Relaxed structures from a DFT study of interstitial H near the interface of SiO2 on Si(111)

They can include metastable forms and reference structures, such as a clean host or a free molecule. Learned potentials proposed many of the starting structures, and made any amorphous part.

A periodic cell (H7O85Si182, net moment 1 μB), relaxed in r2SCAN:
274
Lattice="11.5491 0 0 0 13.3358 0 -0.2515 0.7446 30.4363" pbc="T T T"
Si 9.543 3.623 0.55
Si 7.614 0.198 0.634
Si 11.44 0.282 0.679
Si 1.963 3.45 0.732
Si 0.032 6.895 0.724
Si 3.754 6.93 0.73
Si 1.854 10.273 0.705
Si 5.608 10.332 0.679
Si 9.589 10.259 0.657
Si 3.782 0.386 0.766
Si 5.672 3.597 0.8
Si 7.616 6.845 0.831
Si 7.592 9.16 1.326
Si 7.645 2.461 1.375
Si 11.464 2.508 1.423
Si 1.85 12.518 1.42
Si 1.899 5.715 1.481
Si 9.61 5.803 1.472
Si 11.493 9.134 1.475
Si 3.753 9.152 1.509
Si 5.674 12.522 1.49
Si 9.543 12.47 1.466
Si 5.659 5.812 1.57
Si 3.827 2.493 1.748
Si 7.62 9.144 3.729
Si 7.65 2.473 3.766
Si 11.489 2.495 3.8
Si 1.879 5.769 3.845
Si 9.59 5.798 3.828
Si 11.479 9.137 3.828
Si 1.848 12.495 3.798
Si 5.689 12.493 3.843
Si 9.548 12.476 3.821
Si 5.686 5.816 3.902
Si 3.775 9.149 3.855
Si 3.808 2.477 4.042
Si 9.565 1.377 4.577
Si 7.644 4.694 4.591
Si 11.494 4.692 4.641
Si 1.852 8.012 4.606
Si 9.537 8.035 4.584
Si 5.712 8.054 4.621
Si 7.613 11.349 4.571
Si 3.759 11.381 4.625
Si 11.477 11.369 4.6
Si 1.836 1.358 4.654
Si 5.767 1.353 4.68
Si 3.784 4.711 4.725
Si 9.593 1.417 6.929
Si 7.604 11.305 6.924
Si 5.766 1.341 7.03
Si 1.857 1.354 7.013
Si -0.047 4.703 6.991
Si 7.642 4.709 6.955
Si 1.858 8.028 6.962
Si 5.71 8.043 6.98
Si 9.552 8.025 6.959
Si 3.757 11.375 6.988
Si 11.455 11.375 6.96
Si 3.79 4.698 7.052
Si 1.824 10.253 7.749
Si 3.804 0.257 7.79
Si 11.463 0.258 7.775
Si 1.857 3.578 7.791
Si 5.743 3.58 7.772
Si 9.56 3.615 7.75
Si -0.065 6.928 7.756
Si 3.784 6.933 7.777
Si 7.625 6.926 7.768
Si 9.536 10.243 7.751
Si 5.678 10.257 7.768
Si 7.788 13.495 7.822
H 9.096 12.737 8.413
Si 11.431 0.25 10.141
Si 1.849 3.594 10.139
Si 5.726 3.604 10.117
Si 9.553 3.601 10.104
Si -0.064 6.939 10.119
Si 3.779 6.937 10.125
Si 7.622 6.934 10.138
Si 1.822 10.247 10.106
Si 5.699 10.27 10.13
Si 9.54 10.276 10.127
Si 3.763 0.265 10.158
Si 7.597 0.259 10.19
Si 3.796 2.515 10.899
Si 7.638 2.487 10.909
Si 11.458 2.482 10.896
Si 1.859 5.82 10.918
Si 5.689 5.814 10.919
Si 9.561 5.828 10.888
Si 11.448 9.148 10.945
Si 3.759 9.161 10.885
Si 7.628 9.164 10.924
Si 1.818 12.463 10.887
Si 5.678 12.48 10.958
Si 9.507 12.484 10.986
Si -0.084 2.484 13.241
Si 3.815 2.54 13.247
Si 9.583 5.832 13.237
Si 3.759 9.154 13.227
Si 1.826 12.444 13.236
Si 7.664 2.465 13.256
Si 1.876 5.815 13.282
Si 5.687 5.797 13.281
Si -0.102 9.134 13.327
Si 7.636 9.168 13.289
Si 5.701 12.481 13.323
Si 9.505 12.481 13.359
Si 1.883 1.369 13.856
Si 5.714 1.402 14.034
Si -0.056 4.702 14.034
Si 7.664 4.7 13.95
Si 5.691 8.045 13.963
Si 3.758 11.356 14.042
Si 9.572 1.384 14.134
Si 1.862 8.035 14.062
Si 9.509 8.012 14.138
Si 11.431 11.368 14.088
Si 3.767 4.727 14.194
Si 7.588 11.352 14.211
Si 1.926 1.345 16.14
Si 7.695 4.662 16.263
Si 5.689 8.043 16.281
Si 5.713 1.412 16.377
Si -0.021 4.715 16.384
Si 1.879 8.038 16.419
Si 3.735 11.343 16.39
Si 11.376 11.361 16.446
Si 9.604 1.408 16.528
Si 9.475 7.946 16.534
Si 3.771 4.732 16.643
Si 7.547 11.331 16.638
Si 3.796 13.585 17.047
Si 1.765 10.274 17.12
Si 0.066 13.621 17.085
Si 1.811 3.453 17.165
Si 5.801 3.641 17.168
Si 7.447 6.793 17.172
Si -0.042 6.93 17.183
Si 7.604 13.647 17.191
Si 9.617 3.679 17.255
Si 3.848 7.05 17.323
Si 5.552 10.155 17.297
Si 9.493 10.159 17.325
H 3.751 13.62 18.526
O 1.519 3.001 18.744
O 6.915 6.472 18.728
O 0.542 13.79 18.667
O 7.416 0.546 18.817
O 6.15 3.871 18.775
O 1.653 10.309 18.753
O 9.735 3.91 18.895
O 4.129 7.438 18.929
O 5.233 9.849 18.911
O 9.569 9.927 18.972
Si 0.158 6.829 19.514
Si 1.194 1.638 19.564
Si 6.564 5.172 19.662
H 1.194 5.842 19.896
Si 4.53 8.722 19.875
O 10.239 6.289 20.05
O 0.591 8.289 20.133
O 7.985 11.667 20.058
Si 9.523 4.83 20.225
Si 1.61 9.562 20.176
Si 8.031 13.274 20.166
O 2.54 1.1 20.278
Si 8.907 10.379 20.377
O 9.541 13.793 20.36
O 7.929 4.901 20.484
O 3.135 9.182 20.553
O 0.126 1.921 20.736
O 5.304 5.376 20.671
O 5.531 8.484 21.15
O 7.987 9.243 21.059
O 1.112 10.649 21.253
O 10.043 10.746 21.444
O 7.202 13.753 21.431
Si 10.638 0.905 21.452
O 4.778 1.395 21.542
O 10.157 4.178 21.541
Si 3.179 1.47 21.705
Si -0.124 11.304 22.039
O -0.143 12.917 21.958
O 2.73 2.968 22.145
Si 6.709 9.17 22.053
Si 5.186 5.522 22.278
Si 6.034 0.878 22.402
O 1.375 6.809 22.594
O 6.303 10.647 22.585
O 10.01 1.793 22.661
O 6.634 6.113 22.669
O 3.932 6.451 22.749
Si 10.443 3.354 22.886
O 2.663 13.778 22.855
H 0.586 7.206 22.968
O 5.119 4.116 23.075
O 0.436 3.419 23.269
O 5.564 12.999 23.33
O 6.622 2.023 23.361
Si 2.003 3.39 23.538
O 7.092 8.425 23.462
Si 2.552 6.346 23.612
O -0.015 10.854 23.574
Si 6.037 11.572 23.881
Si 7.017 6.905 24.009
Si 6.001 3.28 24.136
O 9.704 4.034 24.137
O 2.46 4.813 24.087
Si 2.282 0.707 24.417
O 8.419 6.346 24.628
O 2.369 2.297 24.672
O 0.757 13.608 24.675
O 7.225 4.074 24.797
O 4.823 11.037 24.798
O 7.34 11.744 24.843
O 2.299 10.873 24.938
H 9.868 13.072 24.863
O 5.785 6.617 25.047
O 2.384 7.166 25.008
Si 0.715 10.588 24.977
Si 8.642 4.781 25.064
O 0.573 9.026 25.309
O 5.04 2.836 25.355
O 3.312 13.239 25.367
Si 3.548 11.65 25.581
Si 11.112 13.067 25.628
Si 1.477 7.943 26.095
O 0.028 11.564 26.069
Si 7.547 11.976 26.436
O 9.082 4.673 26.617
Si 5.73 6.264 26.633
O 7.531 13.545 26.819
Si 5.093 3.243 26.919
O 8.947 11.292 26.884
O 10.933 13.992 26.929
O 5.801 4.701 27.026
O 0.356 7.123 26.958
O 7.041 7.029 27.146
O 2.479 8.602 27.186
O 3.762 11.422 27.171
O 4.361 6.793 27.275
O 6.371 11.258 27.252
O 3.631 3.31 27.574
O 5.917 2.119 27.724
O 8.483 2.422 27.798
O 10.933 3.17 27.798
O 10.639 9.369 27.79
Si 7.31 1.347 27.946
O 1.558 1.77 27.913
Si 9.416 3.723 27.886
Si -0.042 1.671 28.031
Si 3.766 8.083 28.022
O 4.91 9.217 28.033
Si 5.027 10.826 27.995
O 9.475 7.047 28.083
Si 10.915 7.78 28.069
Si 9.318 10.271 28.08
O 8.076 9.235 28.25
Si 7.975 7.622 28.285
Si 2.689 2.628 28.683
O 9.216 4.446 29.326
O 9.479 11.112 29.447
O 7.329 14.051 29.432
O 11.072 1.084 29.473
O 0.022 7.603 29.528
O 3.371 7.685 29.525
O 5.074 11.358 29.51
O 3.517 1.569 29.602
O 1.997 3.81 29.573
H 1.62 10.97 29.649
O 7.279 7.204 29.665
H 5.247 4.362 29.756

A periodic cell (H7O85Si182, net moment 1 μB), relaxed in r2SCAN:
274
Lattice="11.5491 0 0 0 13.3358 0 -0.2515 0.7446 30.4363" pbc="T T T"
Si 9.535 3.629 0.539
Si 7.602 0.2 0.615
Si 9.581 10.261 0.642
Si 11.431 0.285 0.669
Si 3.777 0.391 0.745
Si 1.952 3.452 0.702
Si 0.027 6.888 0.701
Si 3.749 6.937 0.724
Si 1.853 10.275 0.687
Si 5.604 10.332 0.678
Si 5.665 3.619 0.751
Si 7.612 6.855 0.829
Si 7.624 2.471 1.334
Si 7.588 9.168 1.33
Si 11.455 2.513 1.41
Si 11.489 9.125 1.433
Si 1.846 12.521 1.401
Si 9.532 12.472 1.447
Si 1.893 5.716 1.466
Si 9.604 5.808 1.469
Si 3.747 9.156 1.507
Si 5.666 12.525 1.482
Si 5.654 5.82 1.561
Si 3.828 2.511 1.699
Si 7.618 2.484 3.72
Si 7.614 9.159 3.734
Si 11.469 2.501 3.787
Si 1.871 5.773 3.832
Si 9.58 5.802 3.824
Si 11.473 9.116 3.78
Si 1.848 12.497 3.777
Si 5.686 12.5 3.837
Si 9.54 12.478 3.799
Si 5.681 5.823 3.895
Si 3.77 9.153 3.851
Si 3.806 2.501 3.986
Si 9.525 1.386 4.532
Si 11.474 11.345 4.535
Si 1.842 1.375 4.596
Si 7.634 4.694 4.58
Si 11.485 4.697 4.629
Si 1.845 8.015 4.594
Si 9.531 8.041 4.577
Si 5.709 8.06 4.617
Si 3.757 11.385 4.613
Si 7.615 11.364 4.582
Si 5.74 1.369 4.651
Si 3.776 4.72 4.711
Si 1.886 1.389 6.943
Si 9.5 1.402 6.877
Si 7.64 4.705 6.948
Si 11.474 11.314 6.877
Si 7.628 11.363 6.949
Si 5.731 1.364 7.004
Si 3.781 4.712 7.043
Si 11.486 4.707 6.981
Si 1.854 8.031 6.955
Si 9.547 8.045 6.956
Si 5.714 8.053 6.977
Si 3.772 11.379 6.977
Si 11.455 0.25 7.349
Si 9.558 3.595 7.745
Si 1.842 10.255 7.743
Si 7.647 0.237 7.765
Si 3.784 0.259 7.782
Si 1.844 3.593 7.787
Si 5.727 3.595 7.764
Si 3.782 6.944 7.772
Si 7.628 6.928 7.764
Si 11.477 6.936 7.754
Si 5.703 10.273 7.767
Si 9.55 10.268 7.761
H 11.36 13.532 8.962
Si 7.644 0.247 10.126
Si 1.863 3.59 10.137
Si 5.739 3.597 10.111
Si 9.555 3.593 10.1
Si -0.055 6.932 10.118
Si 3.788 6.935 10.124
Si 7.633 6.933 10.137
Si 1.831 10.241 10.105
Si 5.712 10.272 10.129
Si 9.567 10.267 10.136
Si 3.789 0.269 10.156
Si -0.087 13.579 10.599
Si 3.81 2.514 10.903
Si 7.652 2.464 10.9
Si 1.87 5.816 10.921
Si 5.7 5.809 10.918
Si 9.571 5.821 10.888
Si 3.773 9.16 10.888
Si 7.64 9.165 10.926
Si 5.718 12.483 10.945
Si -0.083 2.535 10.96
Si -0.082 9.137 10.955
Si 1.894 12.429 10.957
Si 9.483 12.447 11.052
Si 9.594 5.829 13.24
Si 3.773 9.157 13.235
Si -0.071 2.507 13.291
Si 3.826 2.539 13.253
Si 7.673 2.46 13.251
Si 1.888 5.817 13.288
Si 5.697 5.795 13.282
Si -0.09 9.13 13.338
Si 7.645 9.168 13.296
Si 1.86 12.431 13.291
Si 5.719 12.482 13.321
Si 9.488 12.47 13.407
Si 1.897 1.369 13.869
Si 7.674 4.695 13.946
Si 5.726 1.4 14.035
Si 5.702 8.042 13.967
Si 9.577 1.387 14.146
Si -0.043 4.724 14.069
Si 1.877 8.035 14.068
Si 9.518 8.009 14.138
Si 3.793 11.348 14.078
Si -0.11 11.365 14.097
Si 3.779 4.726 14.199
Si 7.579 11.339 14.248
Si 1.939 1.349 16.154
Si 7.705 4.662 16.26
Si 5.698 8.048 16.288
Si 5.724 1.413 16.378
Si -0.009 4.731 16.411
Si 1.892 8.04 16.426
Si 3.759 11.344 16.419
Si 9.609 1.411 16.538
Si 9.484 7.946 16.534
Si 11.386 11.359 16.455
Si 3.783 4.733 16.649
Si 7.55 11.327 16.665
Si 1.779 10.276 17.127
Si 0.074 13.623 17.089
Si 3.81 13.59 17.061
Si 1.821 3.457 17.178
Si 5.814 3.641 17.169
Si 7.457 6.793 17.17
Si -0.033 6.945 17.2
Si 7.611 13.648 17.201
Si 9.625 3.684 17.261
Si 3.859 7.05 17.33
Si 5.565 10.153 17.325
Si 9.502 10.155 17.332
H 3.773 13.636 18.54
O 0.541 0.458 18.673
O 6.929 6.471 18.726
O 7.416 0.553 18.825
O 1.529 3.002 18.756
O 6.166 3.87 18.776
O 1.66 10.302 18.761
O 9.735 3.915 18.902
O 4.132 7.437 18.938
O 5.244 9.843 18.935
O 9.579 9.908 18.978
Si 0.16 6.841 19.529
Si 1.195 1.639 19.572
Si 6.574 5.173 19.662
H 1.196 5.85 19.903
Si 4.532 8.716 19.891
O 8.002 11.665 20.039
O 10.24 6.297 20.056
Si 9.527 4.836 20.231
O 0.591 8.297 20.158
Si 1.614 9.566 20.189
Si 8.033 13.271 20.169
O 2.536 1.092 20.287
Si 8.914 10.375 20.377
O 9.536 13.804 20.371
O 7.933 4.906 20.494
O 3.138 9.18 20.567
O 0.125 1.926 20.742
O 5.309 5.381 20.663
O 7.986 9.249 21.066
O 5.532 8.476 21.164
O 1.12 10.663 21.257
O 10.049 10.747 21.443
O 7.194 13.72 21.438
Si 10.637 0.913 21.459
O 4.776 1.387 21.543
O 10.166 4.184 21.544
Si 3.178 1.464 21.712
Si -0.122 11.311 22.04
O -0.145 12.923 21.963
Si 6.707 9.175 22.059
O 2.731 2.961 22.153
Si 5.187 5.527 22.27
Si 6.033 0.871 22.403
O 1.364 6.78 22.594
O 6.294 10.654 22.582
O 10.015 1.802 22.671
O 6.63 6.126 22.667
O 3.927 6.449 22.737
Si 10.448 3.363 22.891
O 2.662 13.773 22.863
H 0.577 7.179 22.97
O 5.123 4.118 23.061
O 6.633 2.027 23.343
O 0.44 3.432 23.278
O 5.556 13.006 23.346
Si 2.007 3.389 23.547
O 7.089 8.436 23.471
Si 2.552 6.338 23.608
O -0.017 10.858 23.574
Si 6.031 11.573 23.883
Si 7.009 6.913 24.011
Si 6.004 3.28 24.12
O 9.705 4.048 24.136
O 2.477 4.808 24.096
Si 2.277 0.704 24.424
O 8.41 6.353 24.631
O 2.364 2.293 24.68
O 0.752 13.607 24.679
O 7.223 4.076 24.786
O 4.819 11.035 24.8
O 7.338 11.74 24.838
H 9.864 13.056 24.849
O 2.296 10.871 24.938
O 5.773 6.622 25.043
O 2.384 7.169 24.997
Si 0.713 10.587 24.976
Si 8.636 4.788 25.06
O 5.039 2.825 25.332
O 0.568 9.024 25.3
O 3.306 13.237 25.375
Si 3.544 11.648 25.583
Si 11.102 13.06 25.623
Si 1.473 7.941 26.084
O 0.025 11.56 26.07
Si 7.548 11.978 26.429
O 9.071 4.673 26.612
Si 5.714 6.256 26.627
O 7.538 13.55 26.803
Si 5.08 3.232 26.897
O 0.349 7.117 26.938
O 8.948 11.29 26.87
O 10.908 13.986 26.922
O 5.782 4.691 27.007
O 7.026 7.012 27.148
O 2.471 8.6 27.179
O 3.759 11.419 27.173
O 4.347 6.784 27.273
O 6.37 11.27 27.252
O 3.615 3.296 27.546
O 5.904 2.109 27.704
O 8.467 2.429 27.809
O 10.921 3.166 27.784
O 10.636 9.363 27.788
Si 7.301 1.345 27.934
O 1.543 1.758 27.891
Si 9.408 3.726 27.881
Si -0.057 1.666 28.018
Si 3.762 8.084 28.012
O 4.913 9.212 28.008
Si 5.028 10.822 27.989
O 9.464 7.045 28.062
Si 10.908 7.77 28.052
Si 9.312 10.265 28.066
O 8.067 9.232 28.222
Si 7.967 7.62 28.274
Si 2.674 2.62 28.658
O 9.221 4.461 29.316
O 9.461 11.11 29.432
O 7.31 14.038 29.415
O 11.063 1.085 29.463
O 1.975 3.804 29.543
O 0.016 7.571 29.506
O 3.37 7.701 29.519
O 5.072 11.342 29.507
O 3.505 1.565 29.578
H 1.635 10.972 29.631
H 5.24 4.414 29.708
O 7.28 7.217 29.663

A periodic cell (H7O85Si182, charge +1), relaxed in r2SCAN:
274
Lattice="11.5491 0 0 0 13.3358 0 -0.2515 0.7446 30.4363" pbc="T T T"
Si 9.539 3.634 0.54
Si 7.613 0.202 0.63
Si 11.44 0.285 0.669
Si 1.968 3.463 0.705
Si 0.034 6.903 0.716
Si 3.756 6.937 0.719
Si 1.855 10.277 0.696
Si 5.607 10.337 0.67
Si 9.589 10.263 0.65
Si 3.781 0.393 0.755
Si 5.676 3.604 0.795
Si 7.616 6.856 0.828
Si 7.59 9.171 1.326
Si 7.646 2.465 1.372
Si 11.469 2.52 1.388
Si 1.851 12.522 1.408
Si 1.901 5.723 1.468
Si 9.611 5.814 1.466
Si 11.493 9.14 1.466
Si 3.754 9.157 1.501
Si 5.673 12.527 1.483
Si 9.543 12.474 1.459
Si 5.66 5.819 1.561
Si 3.823 2.503 1.727
Si 7.619 9.159 3.731
Si 7.645 2.488 3.767
Si 11.514 2.521 3.76
Si 1.884 5.782 3.83
Si 9.591 5.811 3.82
Si 11.481 9.14 3.818
Si 3.776 9.154 3.845
Si 1.851 12.5 3.785
Si 5.683 12.498 3.836
Si 9.556 12.471 3.814
Si 5.686 5.826 3.893
Si 3.803 2.495 4.019
Si 9.59 1.388 4.51
Si 1.837 1.364 4.634
Si 7.645 4.709 4.582
Si 11.498 4.71 4.628
Si 1.854 8.02 4.599
Si 9.536 8.048 4.581
Si 5.712 8.062 4.617
Si 3.757 11.382 4.618
Si 7.612 11.368 4.577
Si 11.485 11.37 4.59
Si 5.75 1.36 4.655
Si 3.783 4.723 4.717
Si 9.867 1.555 6.829
Si 7.638 4.707 6.941
Si 7.606 11.279 6.941
Si 11.467 11.355 6.947
Si 1.833 1.371 6.995
Si 5.641 1.38 6.999
Si -0.024 4.744 6.978
Si 3.785 4.711 7.044
Si 1.861 8.034 6.954
Si 5.702 8.028 6.975
Si 9.542 8.036 6.955
Si 3.756 11.371 6.98
H 8.498 0.913 7.304
Si -0.047 0.212 7.808
Si 3.737 0.246 7.8
Si 1.854 3.591 7.797
Si 5.728 3.601 7.781
Si 9.585 3.678 7.765
Si 3.774 6.935 7.783
Si 7.623 6.924 7.774
Si -0.064 6.959 7.763
Si 1.832 10.246 7.756
Si 5.665 10.236 7.783
Si 9.553 10.25 7.778
Si 7.314 13.381 7.911
Si 1.852 3.591 10.143
Si 5.723 3.595 10.122
Si 9.56 3.593 10.115
Si -0.061 6.929 10.124
Si 3.778 6.926 10.13
Si 7.621 6.924 10.142
Si 1.826 10.236 10.112
Si 9.551 10.249 10.145
Si 5.696 10.253 10.143
Si 3.761 0.261 10.169
Si 7.607 13.56 10.215
Si 11.443 13.582 10.167
Si -0.084 2.481 10.908
Si 3.794 2.509 10.908
Si 7.64 2.473 10.899
Si 1.861 5.812 10.928
Si 5.689 5.805 10.928
Si 9.562 5.823 10.896
Si 3.756 9.147 10.898
Si 7.626 9.152 10.934
Si 1.826 12.447 10.904
Si -0.089 9.132 10.961
Si 5.668 12.457 10.979
Si 9.528 12.454 10.984
Si 9.582 5.824 13.244
Si 3.758 9.145 13.239
Si -0.082 2.479 13.251
Si 3.814 2.536 13.255
Si 7.664 2.455 13.251
Si 1.876 5.809 13.291
Si 5.686 5.79 13.289
Si -0.101 9.124 13.34
Si 7.636 9.159 13.298
Si 1.823 12.436 13.251
Si 5.694 12.472 13.342
Si 9.499 12.477 13.361
Si 1.884 1.363 13.863
Si 7.662 4.69 13.95
Si 5.713 1.397 14.037
Si -0.057 4.697 14.042
Si 5.691 8.037 13.97
Si 9.571 1.379 14.137
Si 1.863 8.027 14.075
Si 9.508 8.003 14.146
Si 3.753 11.345 14.056
Si 11.425 11.361 14.092
Si 3.767 4.722 14.204
Si 7.585 11.343 14.218
Si 1.926 1.341 16.146
Si 7.694 4.652 16.263
Si 5.69 8.037 16.287
Si 5.713 1.407 16.38
Si -0.021 4.71 16.39
Si 1.879 8.032 16.43
Si 3.733 11.338 16.402
Si 11.371 11.356 16.449
Si 9.603 1.402 16.531
Si 9.476 7.936 16.54
Si 7.548 11.325 16.646
Si 3.771 4.728 16.653
Si 1.761 10.269 17.125
Si 0.066 13.616 17.088
Si 3.796 13.581 17.051
Si 1.81 3.448 17.17
Si 5.801 3.635 17.172
Si 7.448 6.784 17.173
Si -0.042 6.924 17.191
Si 7.604 13.643 17.194
Si 9.616 3.674 17.257
Si 3.849 7.045 17.331
Si 5.552 10.15 17.302
Si 9.493 10.149 17.33
H 3.752 13.623 18.53
O 1.515 2.996 18.744
O 6.918 6.461 18.725
O 0.542 13.787 18.666
O 7.415 0.547 18.815
O 6.154 3.864 18.776
O 1.639 10.31 18.755
O 9.732 3.907 18.894
O 4.132 7.435 18.933
O 5.233 9.845 18.912
O 9.572 9.912 18.972
Si 0.157 6.826 19.524
Si 1.192 1.634 19.569
Si 6.565 5.165 19.666
H 1.194 5.838 19.901
Si 4.529 8.721 19.881
O 10.235 6.287 20.047
O 7.991 11.662 20.034
O 0.587 8.289 20.133
Si 9.523 4.826 20.229
Si 1.604 9.562 20.18
Si 8.031 13.268 20.163
O 2.539 1.097 20.277
Si 8.907 10.375 20.375
O 9.538 13.793 20.358
O 7.929 4.894 20.487
O 3.131 9.184 20.547
O 0.121 1.919 20.735
O 5.304 5.373 20.669
O 7.981 9.245 21.056
O 5.527 8.487 21.154
O 1.109 10.649 21.256
O 10.04 10.747 21.441
O 7.197 13.73 21.43
Si 10.633 0.904 21.453
O 4.779 1.391 21.536
O 10.164 4.177 21.54
Si 3.181 1.468 21.705
Si -0.129 11.305 22.041
O -0.147 12.917 21.959
O 2.733 2.967 22.142
Si 6.706 9.175 22.055
Si 5.184 5.524 22.278
Si 6.035 0.875 22.399
O 1.371 6.814 22.591
O 6.301 10.654 22.583
O 10.004 1.794 22.66
O 6.632 6.119 22.665
O 3.929 6.453 22.743
Si 10.445 3.352 22.887
O 2.664 13.777 22.855
H 0.585 7.213 22.97
O 5.118 4.119 23.077
O 6.634 2.029 23.341
O 0.438 3.407 23.268
O 5.562 13.007 23.34
Si 2.006 3.39 23.535
O 7.091 8.431 23.463
Si 2.549 6.348 23.607
O -0.022 10.855 23.576
Si 6.035 11.576 23.881
Si 7.017 6.91 24.006
Si 6.01 3.278 24.126
O 9.711 4.04 24.135
O 2.455 4.816 24.082
Si 2.284 0.71 24.416
O 8.418 6.35 24.625
O 2.377 2.299 24.671
O 0.757 13.617 24.674
O 7.23 4.075 24.792
O 4.823 11.039 24.799
O 7.34 11.745 24.842
O 2.296 10.874 24.936
H 9.867 13.072 24.854
O 5.786 6.621 25.045
O 2.383 7.168 25.004
Si 0.712 10.591 24.977
Si 8.645 4.786 25.058
O 5.055 2.82 25.346
O 0.569 9.029 25.31
O 3.309 13.24 25.37
Si 3.545 11.652 25.578
Si 11.11 13.071 25.62
Si 1.477 7.946 26.089
O 0.027 11.57 26.069
Si 7.547 11.979 26.432
O 9.083 4.676 26.613
Si 5.729 6.261 26.628
O 7.531 13.548 26.818
O 10.922 0.664 26.921
Si 5.096 3.238 26.906
O 8.948 11.298 26.882
O 5.797 4.697 27.018
O 0.358 7.125 26.956
O 7.04 7.022 27.15
O 2.48 8.605 27.183
O 3.76 11.422 27.17
O 4.363 6.792 27.275
O 6.374 11.262 27.255
O 3.629 3.302 27.554
O 5.915 2.121 27.729
O 8.482 2.425 27.803
O 10.93 3.175 27.814
O 10.64 9.373 27.791
Si 7.309 1.35 27.942
O 1.551 1.768 27.914
Si 9.412 3.729 27.882
Si -0.05 1.671 28.024
Si 3.768 8.086 28.013
O 4.913 9.219 28.036
Si 5.027 10.828 27.988
O 9.476 7.05 28.086
Si 10.916 7.784 28.062
Si 9.317 10.274 28.073
O 8.076 9.238 28.247
Si 7.976 7.625 28.28
Si 2.689 2.63 28.665
O 9.202 4.456 29.323
O 7.33 0.72 29.432
O 9.476 11.114 29.445
O 11.066 1.074 29.467
O 0.024 7.608 29.524
O 3.371 7.689 29.519
O 5.073 11.363 29.506
O 3.515 1.576 29.595
O 2.006 3.822 29.553
H 1.62 10.974 29.641
H 5.263 4.366 29.75
O 7.281 7.215 29.667
